Relaxed structures: Zn0.3125Mg0.6875Te/Hg0.625Zn0.375Te on Hg0.625Zn0.375Te(001)

Each layer is strained to the substrate's lattice, and an alloy is one quasirandom cell.

Bulk Zn0.3125Mg0.6875Te, strained in its (001) plane (11 Mg, 16 Te and 5 Zn atoms), relaxed in r2SCAN+rVV10:
32
Lattice="9.0071 0 0 0 9.0071 0 0 0 12.6008" pbc="T T T"
Zn 0.003 0.032 0.786
Zn 4.503 0.04 0.781
Zn 0.001 4.457 0.789
Mg 4.503 4.476 0.792
Te 2.253 0 2.223
Te 6.756 0.092 2.258
Te 6.835 4.421 2.327
Te 2.174 4.498 2.292
Zn 6.764 2.238 3.843
Mg 2.226 2.228 3.865
Mg 2.228 6.772 3.867
Mg 6.778 6.78 3.858
Te 4.579 2.25 5.387
Te 8.918 2.245 5.416
Te 0.005 6.758 5.514
Te 4.499 6.754 5.477
Mg 0 0.03 7.09
Mg 4.502 0.028 7.085
Mg 4.504 4.474 7.088
Mg 9.006 4.472 7.105
Te 2.243 0.086 8.737
Te 6.752 4.502 8.724
Te 6.761 9.004 8.689
Te 2.254 4.424 8.766
Zn 2.245 2.239 10.303
Mg 6.78 2.227 10.316
Mg 2.228 6.779 10.321
Mg 6.779 6.776 10.322
Te 4.432 2.18 11.816
Te 0.087 2.245 11.879
Te 4.511 6.836 11.912
Te 8.997 6.749 11.985

Bulk Hg0.625Zn0.375Te, strained in its (001) plane (Hg0.625Zn0.375Te), relaxed in r2SCAN+rVV10:
{"group": "Pm", "cell": {"a": 9.007, "b": 9.007, "c": 12.722, "beta": 90.0}, "sites": [["Hg", "1a", 0.9977, 0, 0.0581], ["Hg", "1b", 0.5032, 0.5, 0.0569], ["Hg", "1b", 0.9925, 0.5, 0.5677], ["Hg", "1b", 0.9967, 0.5, 0.0572], ["Hg", "2c", 0.2549, 0.2448, 0.8088], ["Hg", "2c", 0.2556, 0.245, 0.3169], ["Hg", "2c", 0.745, 0.2447, 0.3181], ["Te", "1a", 0.2495, 0, 0.6722], ["Te", "1a", 0.2632, 0, 0.177], ["Te", "1a", 0.7373, 0, 0.1815], ["Te", "1a", 0.7494, 0, 0.6873], ["Te", "1b", 0.2498, 0.5, 0.1874], ["Te", "1b", 0.2619, 0.5, 0.6822], ["Te", "1b", 0.7361, 0.5, 0.6974], ["Te", "1b", 0.7502, 0.5, 0.1922], ["Te", "2c", 0.5013, 0.2501, 0.4558], ["Te", "2c", 0.5122, 0.2373, 0.9347], ["Te", "2c", 0.9884, 0.2499, 0.9244], ["Te", "2c", 0.9994, 0.2371, 0.4457], ["Zn", "1a", 0.5039, 0, 0.0571], ["Zn", "1a", 0.5049, 0, 0.5673], ["Zn", "1a", 0.9941, 0, 0.5671], ["Zn", "1b", 0.5053, 0.5, 0.5681], ["Zn", "2c", 0.7455, 0.2452, 0.8074]]}

A superlattice of the two layers (17 Hg, 15 Mg, 48 Te and 16 Zn atoms), relaxed in r2SCAN:
96
Lattice="9.0071 0 0 0 9.0071 0 0 0 37.984" pbc="T T T"
Zn 8.997 0.02 0.83
Zn 8.996 4.483 0.847
Zn 4.512 0.024 0.853
Mg 4.512 4.493 0.863
Te 2.242 -0.001 2.268
Te 6.763 0.068 2.326
Te 2.174 4.506 2.341
Te 6.832 4.441 2.397
Mg 2.233 2.235 3.905
Zn 6.772 2.24 3.883
Mg 2.232 6.772 3.914
Mg 6.775 6.772 3.933
Te 4.58 2.25 5.412
Te 8.929 2.241 5.446
Te 4.49 6.753 5.52
Te 0.013 6.756 5.557
Mg 0 0.033 7.109
Mg 4.497 0.034 7.095
Mg 0.001 4.462 7.118
Mg 4.499 4.466 7.102
Te 2.243 0.082 8.739
Te 6.75 4.503 8.72
Te 6.755 9.005 8.691
Te 2.251 4.421 8.768
Zn 2.238 2.235 10.301
Mg 6.771 2.235 10.301
Mg 2.23 6.773 10.307
Mg 6.771 6.772 10.312
Te 4.43 2.186 11.796
Te 0.076 2.244 11.866
Te 4.507 6.838 11.89
Te 8.997 6.765 11.966
Zn 0.005 0.038 13.393
Zn 4.5 0.045 13.354
Zn 0.004 4.467 13.357
Mg 4.499 4.481 13.356
Te 2.271 0.01 14.824
Te 6.737 0.098 14.847
Te 6.83 4.421 14.878
Te 2.179 4.499 14.859
Zn 6.747 2.256 16.419
Mg 2.266 6.762 16.436
Mg 6.751 6.765 16.401
Mg 2.266 2.249 16.451
Te 8.926 2.232 17.923
Te 4.592 2.358 17.986
Te 4.517 6.649 18.045
Te 9.004 6.776 17.986
Hg 4.522 0.021 19.602
Zn 4.527 4.491 19.585
Hg 9.005 4.479 19.636
Hg 8.994 0.025 19.665
Te 2.387 4.482 21.159
Te 6.636 4.498 21.167
Te 2.269 0.009 21.31
Te 6.742 0.001 21.325
Hg 6.705 2.304 22.928
Hg 2.311 6.702 22.923
Hg 6.707 6.699 22.92
Hg 2.313 2.296 22.955
Te 8.992 2.366 24.564
Te 8.998 6.634 24.553
Te 4.529 2.25 24.704
Te 4.523 6.752 24.691
Zn 4.55 4.504 26.114
Zn 8.951 4.503 26.105
Zn 4.552 9.001 26.127
Hg 8.935 9.001 26.113
Te 2.248 4.501 27.442
Te 6.748 4.502 27.638
Te 2.358 9.005 27.576
Te 6.628 9.004 27.775
Hg 2.303 2.301 29.187
Zn 6.707 2.297 29.169
Hg 2.303 6.701 29.185
Zn 6.707 6.705 29.166
Te 8.899 2.266 30.648
Te 8.899 6.739 30.642
Te 4.614 2.378 30.806
Te 4.616 6.625 30.801
Hg 4.535 9.003 32.337
Hg 8.967 9.003 32.301
Zn 4.545 4.504 32.393
Hg 8.981 4.505 32.365
Te 2.351 4.517 33.902
Te 6.661 4.508 33.981
Te 2.228 8.993 33.955
Te 6.772 9 34.04
Hg 2.243 2.264 35.613
Hg 6.762 2.267 35.677
Hg 2.239 6.743 35.664
Hg 6.763 6.737 35.698
Te 4.485 2.18 37.328
Te 0.013 2.264 37.36
Te 9.004 6.741 37.401
Te 4.5 6.837 37.367
